Relaxed structures from a DFT study of the Σ85 (920)[001] symmetric tilt grain boundary in fcc Cu

They can include metastable forms and reference structures, such as a clean host or a free molecule. Learned potentials proposed many of the starting structures, and made any amorphous part.

One form of the boundary (Cu138), relaxed in r2SCAN:
138
Lattice="3.5757 0 0 -1.7878 16.483 0 0 0 27.258" pbc="T T T"
Cu 0.894 0.197 0.191
Cu 2.682 7.545 0.352
Cu 0.894 14.978 0.537
Cu 0.894 5.781 0.753
Cu -0.894 13.251 0.897
Cu 2.682 4.026 1.182
Cu 0.894 11.476 1.283
Cu 0.894 2.277 1.618
Cu -0.894 9.677 1.69
Cu 2.682 0.571 2.005
Cu 0.894 7.916 2.084
Cu -0.894 15.391 2.322
Cu 2.682 6.197 2.486
Cu 0.894 13.665 2.64
Cu 0.894 4.452 2.895
Cu -0.894 11.862 2.962
Cu 2.682 2.643 3.347
Cu 0.894 10.003 3.374
Cu 0.894 0.926 3.874
Cu -0.894 8.278 3.897
Cu 0.894 15.811 4.221
Cu 0.894 6.672 4.258
Cu -0.894 14.078 4.353
Cu 2.682 4.837 4.574
Cu 0.894 12.164 4.603
Cu 0.894 3.042 4.954
Cu -0.894 10.375 4.96
Cu 2.682 1.454 6.113
Cu 0.894 5.182 6.113
Cu 2.682 6.992 6.113
Cu 0.894 8.824 6.113
Cu -0.894 12.482 6.113
Cu 0.894 14.24 6.113
Cu -0.894 16.084 6.113
Cu 0.894 3.042 7.272
Cu -0.894 10.375 7.267
Cu 0.894 12.164 7.624
Cu 2.682 4.837 7.653
Cu -0.894 14.078 7.873
Cu 0.894 6.672 7.969
Cu 0.894 15.811 8.006
Cu -0.894 8.278 8.33
Cu 0.894 0.926 8.353
Cu 2.682 2.643 8.88
Cu 0.894 10.003 8.853
Cu 0.894 4.452 9.332
Cu -0.894 11.862 9.264
Cu 0.894 13.665 9.587
Cu 2.682 6.197 9.74
Cu -0.894 15.391 9.905
Cu 0.894 7.916 10.143
Cu 2.682 0.571 10.221
Cu -0.894 9.677 10.537
Cu 0.894 2.277 10.609
Cu 0.894 11.476 10.944
Cu 2.682 4.026 11.045
Cu -0.894 13.251 11.329
Cu 0.894 5.781 11.474
Cu 0.894 14.978 11.69
Cu 2.682 7.545 11.874
Cu 0.894 0.197 12.036
Cu 0.894 9.316 12.261
Cu 2.682 1.898 12.388
Cu -0.894 11.091 12.66
Cu 0.894 3.629 12.783
Cu 0.894 12.854 13.073
Cu 2.682 5.392 13.196
Cu -0.894 14.585 13.468
Cu 0.894 7.167 13.595
Cu 0.894 16.286 13.82
Cu -0.894 8.938 13.981
Cu 0.894 1.505 14.166
Cu 0.894 10.702 14.382
Cu 2.682 3.232 14.526
Cu -0.894 12.457 14.811
Cu 0.894 5.007 14.912
Cu 0.894 14.206 15.247
Cu 2.682 6.806 15.319
Cu -0.894 15.912 15.634
Cu 0.894 8.567 15.713
Cu 2.682 1.092 15.951
Cu -0.894 10.286 16.115
Cu 0.894 2.818 16.269
Cu 0.894 12.031 16.524
Cu 2.682 4.621 16.591
Cu 0.894 6.48 17.003
Cu -0.894 13.84 16.976
Cu 2.682 8.205 17.526
Cu 0.894 15.557 17.503
Cu 0.894 0.672 17.85
Cu 0.894 9.811 17.887
Cu 2.682 2.405 17.982
Cu 0.894 4.319 18.232
Cu -0.894 11.646 18.202
Cu 2.682 6.108 18.589
Cu 0.894 13.441 18.583
Cu 2.682 0.399 19.742
Cu 0.894 2.243 19.742
Cu 2.682 4.001 19.742
Cu 0.894 7.659 19.742
Cu -0.894 9.491 19.742
Cu 0.894 11.301 19.742
Cu -0.894 15.029 19.742
Cu 2.682 6.108 20.896
Cu 0.894 13.441 20.901
Cu 0.894 4.319 21.253
Cu -0.894 11.646 21.282
Cu 2.682 2.405 21.502
Cu 0.894 0.672 21.635
Cu 0.894 9.811 21.598
Cu 2.682 8.205 21.959
Cu 0.894 15.557 21.982
Cu 0.894 6.48 22.482
Cu -0.894 13.84 22.509
Cu 2.682 4.621 22.893
Cu 0.894 12.031 22.961
Cu 0.894 2.818 23.216
Cu -0.894 10.286 23.369
Cu 2.682 1.092 23.534
Cu 0.894 8.567 23.772
Cu -0.894 15.912 23.85
Cu 2.682 6.806 24.166
Cu 0.894 14.206 24.238
Cu 0.894 5.007 24.573
Cu -0.894 12.457 24.674
Cu 2.682 3.232 24.958
Cu 0.894 10.702 25.103
Cu 0.894 1.505 25.319
Cu -0.894 8.938 25.503
Cu 0.894 16.286 25.665
Cu 0.894 7.167 25.89
Cu -0.894 14.585 26.017
Cu 2.682 5.392 26.288
Cu 0.894 12.854 26.411
Cu 0.894 3.629 26.702
Cu -0.894 11.091 26.825
Cu 2.682 1.898 27.097
Cu 0.894 9.316 27.224

One form of the boundary (Cu138), relaxed in r2SCAN:
138
Lattice="3.5757 0 0 -1.7878 16.483 0 0 0 27.2637" pbc="T T T"
Cu 2.682 7.411 0.333
Cu -0.894 16.408 0.279
Cu 0.894 14.723 0.617
Cu 0.894 5.609 0.757
Cu -0.894 13.03 0.974
Cu 2.682 3.803 1.213
Cu 0.894 11.299 1.338
Cu 0.894 2.034 1.67
Cu -0.894 9.544 1.693
Cu 0.894 7.78 2.036
Cu 2.682 0.33 2.074
Cu 2.682 5.994 2.429
Cu -0.894 15.149 2.437
Cu 0.894 13.441 2.761
Cu 0.894 4.218 2.889
Cu -0.894 11.664 3.087
Cu 2.682 2.432 3.393
Cu 0.894 9.857 3.441
Cu 2.682 8.1 3.792
Cu 0.894 0.751 3.919
Cu 0.894 6.415 4.11
Cu 0.894 15.621 4.282
Cu -0.894 13.851 4.517
Cu 2.682 4.636 4.572
Cu 0.894 12.001 4.769
Cu 0.894 2.887 5.014
Cu -0.894 10.125 5.13
Cu 0.894 8.378 5.63
Cu 2.682 6.817 6.007
Cu 0.894 5.133 6.109
Cu 0.894 14.168 6.211
Cu -0.894 16.039 6.163
Cu 2.682 1.426 6.265
Cu -0.894 12.233 6.395
Cu 0.894 10.427 6.722
Cu 0.894 3.107 7.33
Cu 2.682 4.936 7.671
Cu 0.894 6.907 7.842
Cu -0.894 8.772 7.859
Cu 0.894 12.46 7.92
Cu -0.894 14.195 7.966
Cu 0.894 15.899 8.058
Cu 0.894 1.017 8.401
Cu 2.682 2.785 8.926
Cu 0.894 10.272 9.026
Cu 0.894 4.659 9.312
Cu -0.894 12.04 9.425
Cu 2.682 6.462 9.617
Cu 0.894 13.903 9.775
Cu 0.894 8.113 10.035
Cu -0.894 15.578 10.001
Cu 2.682 0.749 10.282
Cu 0.894 2.484 10.636
Cu -0.894 9.833 10.596
Cu 2.682 4.254 11.023
Cu 0.894 11.677 11.073
Cu 0.894 5.988 11.414
Cu -0.894 13.468 11.466
Cu 2.682 7.694 11.828
Cu 0.894 15.221 11.82
Cu 0.894 0.442 12.111
Cu 0.894 9.454 12.265
Cu 2.682 2.143 12.432
Cu -0.894 11.264 12.723
Cu 0.894 3.852 12.802
Cu 2.682 5.566 13.193
Cu 0.894 13.071 13.163
Cu 0.894 7.302 13.574
Cu -0.894 14.837 13.559
Cu 2.682 0.075 13.911
Cu -0.894 9.072 13.965
Cu 0.894 1.76 14.249
Cu 0.894 10.874 14.389
Cu 2.682 3.453 14.606
Cu -0.894 12.68 14.845
Cu 0.894 5.184 14.97
Cu 2.682 6.939 15.325
Cu 0.894 14.449 15.301
Cu 0.894 8.703 15.668
Cu -0.894 16.153 15.706
Cu 2.682 1.334 16.068
Cu -0.894 10.489 16.061
Cu 0.894 3.042 16.393
Cu 0.894 12.265 16.52
Cu 2.682 4.819 16.719
Cu -0.894 14.051 17.025
Cu 0.894 6.626 17.073
Cu -0.894 8.383 17.424
Cu 0.894 15.732 17.551
Cu 0.894 10.068 17.742
Cu 0.894 0.862 17.913
Cu 2.682 2.632 18.149
Cu -0.894 11.847 18.203
Cu 0.894 4.482 18.401
Cu 0.894 13.596 18.645
Cu 2.682 6.357 18.762
Cu 0.894 8.105 19.262
Cu -0.894 9.666 19.639
Cu 0.894 11.35 19.74
Cu 2.682 0.444 19.795
Cu 0.894 2.315 19.843
Cu -0.894 15.057 19.897
Cu 2.682 4.25 20.027
Cu 0.894 6.056 20.354
Cu 0.894 13.376 20.962
Cu -0.894 11.547 21.303
Cu 2.682 7.711 21.491
Cu 0.894 9.576 21.474
Cu 2.682 2.288 21.598
Cu 0.894 4.023 21.552
Cu 0.894 0.584 21.69
Cu 0.894 15.466 22.032
Cu -0.894 13.698 22.558
Cu 0.894 6.211 22.657
Cu 0.894 11.824 22.944
Cu 2.682 4.443 23.057
Cu -0.894 10.021 23.249
Cu 0.894 2.58 23.407
Cu 2.682 0.905 23.633
Cu 0.894 8.369 23.667
Cu -0.894 15.734 23.914
Cu 2.682 6.65 24.228
Cu 0.894 13.999 24.268
Cu 0.894 4.806 24.705
Cu -0.894 12.229 24.655
Cu 0.894 10.495 25.046
Cu 2.682 3.015 25.098
Cu 0.894 1.262 25.451
Cu -0.894 8.789 25.46
Cu 0.894 16.041 25.743
Cu 0.894 7.029 25.897
Cu -0.894 14.34 26.064
Cu 2.682 5.219 26.355
Cu 0.894 12.631 26.434
Cu 0.894 3.412 26.795
Cu -0.894 10.917 26.824
Cu 2.682 1.646 27.191
Cu 0.894 9.181 27.206

One form of the boundary (Cu138), relaxed in r2SCAN:
138
Lattice="3.5757 0 0 -1.7878 16.483 0 0 0 27.3666" pbc="T T T"
Cu 1.788 3.48 0.253
Cu 0 10.883 0.36
Cu 0 1.745 0.616
Cu 1.788 9.125 0.776
Cu 1.788 0 0.994
Cu 0 7.358 1.212
Cu 1.788 14.738 1.372
Cu 1.788 5.6 1.628
Cu 0 13.003 1.735
Cu 0 3.86 2.015
Cu 1.788 11.263 2.105
Cu 1.788 2.137 2.386
Cu 0 9.512 2.503
Cu 0 0.418 2.733
Cu 1.788 7.749 2.934
Cu 0 15.141 3.099
Cu 0 5.977 3.377
Cu 1.788 13.373 3.492
Cu 1.788 4.239 3.79
Cu 0 11.638 3.856
Cu 0 2.536 4.171
Cu 1.788 9.924 4.241
Cu 1.788 0.812 4.519
Cu 0 8.165 4.633
Cu 1.788 15.555 4.795
Cu 1.788 6.339 5.084
Cu 0 13.724 5.185
Cu 0 4.611 5.631
Cu 1.788 12.007 5.685
Cu 1.788 2.977 5.976
Cu 0 10.384 6.001
Cu 0 1.143 6.254
Cu 1.788 8.534 6.303
Cu 0 15.831 6.588
Cu 0 6.741 6.679
Cu 1.788 14.142 6.725
Cu 1.788 1.451 7.836
Cu 0 3.28 7.836
Cu 1.788 5.144 7.836
Cu 0 8.875 7.836
Cu 1.788 10.683 7.836
Cu 0 12.563 7.836
Cu 1.788 14.142 8.946
Cu 0 6.741 8.992
Cu 0 15.831 9.083
Cu 0 1.143 9.417
Cu 1.788 8.534 9.368
Cu 1.788 2.977 9.695
Cu 0 10.384 9.67
Cu 0 4.611 10.041
Cu 1.788 12.007 9.986
Cu 0 13.724 10.486
Cu 1.788 6.339 10.587
Cu 1.788 15.555 10.876
Cu 0 8.165 11.038
Cu 1.788 0.812 11.152
Cu 1.788 9.924 11.43
Cu 0 2.536 11.5
Cu 0 11.638 11.815
Cu 1.788 4.239 11.881
Cu 1.788 13.373 12.179
Cu 0 5.977 12.294
Cu 0 15.141 12.572
Cu 1.788 7.749 12.737
Cu 0 0.418 12.938
Cu 0 9.512 13.168
Cu 1.788 2.137 13.285
Cu 1.788 11.263 13.566
Cu 0 3.86 13.656
Cu 0 13.003 13.936
Cu 1.788 5.6 14.043
Cu 1.788 14.738 14.299
Cu 0 7.358 14.459
Cu 1.788 0 14.677
Cu 1.788 9.125 14.895
Cu 0 1.745 15.055
Cu 0 10.883 15.311
Cu 1.788 3.48 15.418
Cu 1.788 12.623 15.698
Cu 0 5.22 15.789
Cu 0 14.346 16.069
Cu 1.788 6.971 16.187
Cu 1.788 16.065 16.416
Cu 0 8.734 16.617
Cu 1.788 1.342 16.782
Cu 1.788 10.506 17.061
Cu 0 3.11 17.175
Cu 1.788 4.845 17.54
Cu 0 12.244 17.473
Cu 0 6.559 17.925
Cu 1.788 13.947 17.854
Cu 0 15.671 18.202
Cu 1.788 8.318 18.316
Cu 0 0.928 18.478
Cu 0 10.144 18.768
Cu 1.788 2.759 18.868
Cu 1.788 11.872 19.314
Cu 0 4.476 19.368
Cu 1.788 6.099 19.685
Cu 0 13.506 19.66
Cu 1.788 15.34 19.937
Cu 0 7.949 19.987
Cu 1.788 0.652 20.271
Cu 0 2.341 20.408
Cu 1.788 9.742 20.362
Cu 1.788 3.92 21.519
Cu 0 5.8 21.519
Cu 1.788 7.608 21.519
Cu 0 11.339 21.519
Cu 1.788 13.203 21.519
Cu 0 15.032 21.519
Cu 0 2.341 22.63
Cu 1.788 9.742 22.676
Cu 1.788 0.652 22.766
Cu 0 7.949 23.051
Cu 1.788 15.34 23.101
Cu 1.788 6.099 23.353
Cu 0 13.506 23.378
Cu 0 4.476 23.669
Cu 1.788 11.872 23.724
Cu 1.788 2.759 24.17
Cu 0 10.144 24.27
Cu 0 0.928 24.56
Cu 1.788 8.318 24.721
Cu 0 15.671 24.836
Cu 0 6.559 25.113
Cu 1.788 13.947 25.184
Cu 1.788 4.845 25.498
Cu 0 12.244 25.564
Cu 0 3.11 25.863
Cu 1.788 10.506 25.977
Cu 1.788 1.342 26.256
Cu 0 8.734 26.42
Cu 1.788 16.065 26.621
Cu 1.788 6.971 26.851
Cu 0 14.346 26.969
Cu 0 5.22 27.249
Cu 1.788 12.623 27.34

The cleaved cell (Cu138), relaxed in r2SCAN:
138
Lattice="3.5757 0 0 -1.7878 16.483 0 0 0 40.258" pbc="T T F"
Cu -0.893 12.661 6.844
Cu 0.895 5.321 7.041
Cu 0.895 14.36 7.179
Cu 2.683 7.017 7.395
Cu -0.893 16.095 7.533
Cu 0.895 8.741 7.75
Cu 2.683 1.354 7.894
Cu -0.893 10.467 8.062
Cu 0.895 3.097 8.218
Cu 0.895 12.177 8.42
Cu 2.683 4.815 8.603
Cu -0.893 13.976 8.862
Cu 0.895 6.619 9.071
Cu 0.895 15.733 9.23
Cu -0.893 8.384 9.453
Cu 0.895 0.999 9.592
Cu 0.895 10.121 9.828
Cu 2.683 2.734 9.973
Cu -0.893 11.849 10.215
Cu 0.895 4.465 10.381
Cu 0.895 13.583 10.594
Cu 2.683 6.209 10.788
Cu -0.893 15.331 10.974
Cu 0.895 7.967 11.192
Cu 2.683 0.589 11.351
Cu -0.893 9.719 11.588
Cu 0.895 2.323 11.734
Cu 0.895 11.463 11.975
Cu 2.683 4.058 12.128
Cu -0.893 13.203 12.361
Cu 0.895 5.808 12.53
Cu 0.895 14.937 12.732
Cu 2.683 7.563 12.929
Cu 0.895 0.183 13.104
Cu 0.895 9.323 13.323
Cu 2.683 1.917 13.485
Cu -0.893 11.082 13.724
Cu 0.895 3.658 13.875
Cu 0.895 12.833 14.124
Cu 2.683 5.412 14.269
Cu -0.893 14.562 14.511
Cu 0.895 7.175 14.663
Cu 0.895 16.272 14.869
Cu -0.893 8.936 15.05
Cu 0.895 1.504 15.234
Cu 0.895 10.694 15.455
Cu 2.683 3.243 15.612
Cu -0.893 12.446 15.875
Cu 0.895 5.017 15.997
Cu 0.895 14.192 16.298
Cu 2.683 6.803 16.396
Cu -0.893 15.898 16.686
Cu 0.895 8.56 16.789
Cu 2.683 1.08 17.013
Cu -0.893 10.276 17.193
Cu 0.895 2.809 17.345
Cu 0.895 12.024 17.595
Cu 2.683 4.616 17.677
Cu -0.893 13.828 18.037
Cu 0.895 6.472 18.087
Cu 2.683 8.192 18.602
Cu 0.895 15.542 18.557
Cu 0.895 0.654 18.915
Cu 0.895 9.801 18.964
Cu 2.683 2.384 19.058
Cu 0.895 4.3 19.315
Cu -0.893 11.638 19.279
Cu 2.683 6.095 19.675
Cu 0.895 13.432 19.66
Cu 2.683 0.372 20.819
Cu 0.895 2.214 20.822
Cu 2.683 3.975 20.822
Cu 0.895 7.643 20.844
Cu -0.893 9.479 20.818
Cu 0.895 11.29 20.819
Cu -0.893 15.006 20.834
Cu 2.683 6.08 21.981
Cu 0.895 13.425 21.985
Cu 0.895 4.292 22.334
Cu -0.893 11.634 22.361
Cu 2.683 2.38 22.587
Cu 0.895 0.65 22.725
Cu 0.895 9.8 22.677
Cu 2.683 8.19 23.029
Cu 0.895 15.539 23.073
Cu 0.895 6.468 23.554
Cu -0.893 13.828 23.595
Cu 2.683 4.603 23.974
Cu 0.895 12.019 24.047
Cu 0.895 2.802 24.304
Cu -0.893 10.276 24.449
Cu 2.683 1.075 24.629
Cu 0.895 8.558 24.85
Cu -0.893 15.894 24.955
Cu 2.683 6.802 25.241
Cu 0.895 14.191 25.337
Cu 0.895 5.01 25.644
Cu -0.893 12.445 25.761
Cu 2.683 3.228 26.043
Cu 0.895 10.689 26.192
Cu 0.895 1.493 26.416
Cu -0.893 8.932 26.589
Cu 0.895 16.267 26.77
Cu 0.895 7.17 26.975
Cu -0.893 14.561 27.126
Cu 2.683 5.408 27.361
Cu 0.895 12.834 27.509
Cu 0.895 3.651 27.769
Cu -0.893 11.082 27.917
Cu 2.683 1.903 28.176
Cu 0.895 9.319 28.324
Cu 0.895 0.179 28.551
Cu 2.683 7.566 28.709
Cu 0.895 14.947 28.909
Cu 0.895 5.814 29.103
Cu -0.893 13.216 29.273
Cu 2.683 4.061 29.507
Cu 0.895 11.464 29.659
Cu 0.895 2.318 29.92
Cu -0.893 9.714 30.06
Cu 2.683 0.588 30.323
Cu 0.895 7.974 30.463
Cu -0.893 15.344 30.687
Cu 2.683 6.237 30.842
Cu 0.895 13.603 31.028
Cu 0.895 4.474 31.226
Cu -0.893 11.85 31.39
Cu 2.683 2.67 31.694
Cu 0.895 10.05 31.838
Cu 0.895 0.951 32.077
Cu -0.893 8.334 32.215
Cu 0.895 15.689 32.394
Cu 0.895 6.601 32.541
Cu -0.893 13.955 32.739
Cu 2.683 4.874 32.902
Cu 0.895 12.231 33.078
Cu 0.895 3.18 33.256
Cu -0.893 10.539 33.414

The cleaved cell (Cu138), relaxed in r2SCAN:
138
Lattice="3.5757 0 0 -1.7878 16.483 0 0 0 40.258" pbc="T T F"
Cu 0.895 1.758 6.584
Cu -0.893 12.667 7.105
Cu 0.895 5.305 7.295
Cu 0.895 14.364 7.434
Cu 2.683 7.021 7.65
Cu -0.893 16.098 7.743
Cu 0.895 8.749 8.008
Cu 2.683 1.377 8.118
Cu -0.893 10.476 8.32
Cu 0.895 3.149 8.511
Cu 0.895 12.187 8.681
Cu 2.683 4.848 8.892
Cu -0.893 13.998 9.114
Cu 0.895 6.629 9.328
Cu 0.895 15.744 9.49
Cu -0.893 8.394 9.711
Cu 0.895 1.005 9.863
Cu 0.895 10.13 10.087
Cu 2.683 2.742 10.263
Cu -0.893 11.862 10.471
Cu 0.895 4.48 10.657
Cu 0.895 13.589 10.853
Cu 2.683 6.229 11.061
Cu -0.893 15.334 11.232
Cu 0.895 7.979 11.454
Cu 2.683 0.597 11.606
Cu -0.893 9.731 11.848
Cu 0.895 2.339 12.011
Cu 0.895 11.471 12.235
Cu 2.683 4.079 12.41
Cu -0.893 13.212 12.621
Cu 0.895 5.824 12.802
Cu 0.895 14.947 12.988
Cu 2.683 7.581 13.198
Cu 0.895 0.191 13.358
Cu 0.895 9.335 13.588
Cu 2.683 1.925 13.746
Cu -0.893 11.094 13.987
Cu 0.895 3.673 14.149
Cu 0.895 12.844 14.384
Cu 2.683 5.432 14.545
Cu -0.893 14.57 14.772
Cu 0.895 7.191 14.934
Cu 0.895 16.28 15.128
Cu -0.893 8.952 15.319
Cu 0.895 1.513 15.492
Cu 0.895 10.708 15.721
Cu 2.683 3.254 15.873
Cu -0.893 12.457 16.141
Cu 0.895 5.033 16.268
Cu 0.895 14.202 16.561
Cu 2.683 6.821 16.67
Cu -0.893 15.908 16.947
Cu 0.895 8.575 17.059
Cu 2.683 1.091 17.271
Cu -0.893 10.29 17.464
Cu 0.895 2.818 17.604
Cu 2.683 4.626 17.94
Cu 0.895 12.037 17.864
Cu -0.893 13.841 18.304
Cu 0.895 6.487 18.359
Cu 0.895 15.554 18.819
Cu 2.683 8.206 18.877
Cu 0.895 0.666 19.174
Cu 0.895 9.815 19.233
Cu 2.683 2.394 19.319
Cu -0.893 11.653 19.549
Cu 0.895 4.31 19.577
Cu 2.683 6.103 19.941
Cu 0.895 13.447 19.928
Cu 2.683 0.383 21.079
Cu 0.895 2.226 21.083
Cu 2.683 3.986 21.086
Cu 0.895 7.654 21.114
Cu -0.893 9.492 21.088
Cu 0.895 11.301 21.089
Cu -0.893 15.018 21.117
Cu 2.683 6.09 22.248
Cu 0.895 13.433 22.253
Cu 0.895 4.304 22.598
Cu -0.893 11.642 22.633
Cu 2.683 2.392 22.85
Cu 0.895 9.809 22.948
Cu 0.895 0.663 22.986
Cu 2.683 8.197 23.299
Cu 0.895 15.552 23.334
Cu 0.895 6.47 23.832
Cu -0.893 13.841 23.861
Cu 2.683 4.613 24.243
Cu 0.895 12.028 24.316
Cu 0.895 2.814 24.567
Cu -0.893 10.281 24.72
Cu 2.683 1.087 24.892
Cu 0.895 8.562 25.122
Cu -0.893 15.907 25.218
Cu 2.683 6.804 25.517
Cu 0.895 14.204 25.601
Cu 0.895 5.011 25.925
Cu -0.893 12.456 26.024
Cu 2.683 3.236 26.311
Cu 0.895 10.695 26.456
Cu 0.895 1.507 26.679
Cu -0.893 8.932 26.861
Cu 0.895 16.283 27.032
Cu 0.895 7.17 27.249
Cu -0.893 14.575 27.389
Cu 2.683 5.408 27.643
Cu 0.895 12.845 27.771
Cu 0.895 3.653 28.052
Cu -0.893 11.09 28.177
Cu 2.683 1.917 28.446
Cu 0.895 9.325 28.584
Cu 0.895 0.198 28.816
Cu 2.683 7.563 28.984
Cu 0.895 14.963 29.169
Cu 0.895 5.807 29.389
Cu -0.893 13.224 29.531
Cu 2.683 4.068 29.798
Cu 0.895 11.472 29.918
Cu 0.895 2.335 30.21
Cu -0.893 9.723 30.317
Cu 2.683 0.604 30.59
Cu 0.895 7.983 30.719
Cu -0.893 15.344 30.941
Cu 2.683 6.229 31.111
Cu 0.895 13.608 31.287
Cu 0.895 4.419 31.576
Cu -0.893 11.856 31.649
Cu 2.683 2.702 31.965
Cu 0.895 10.059 32.096
Cu 0.895 0.958 32.29
Cu -0.893 8.346 32.469
Cu 0.895 15.695 32.646
Cu 0.895 6.618 32.788
Cu -0.893 13.961 32.997
Cu 2.683 4.924 33.14
Cu 0.895 12.238 33.338
Cu -0.893 10.547 33.674
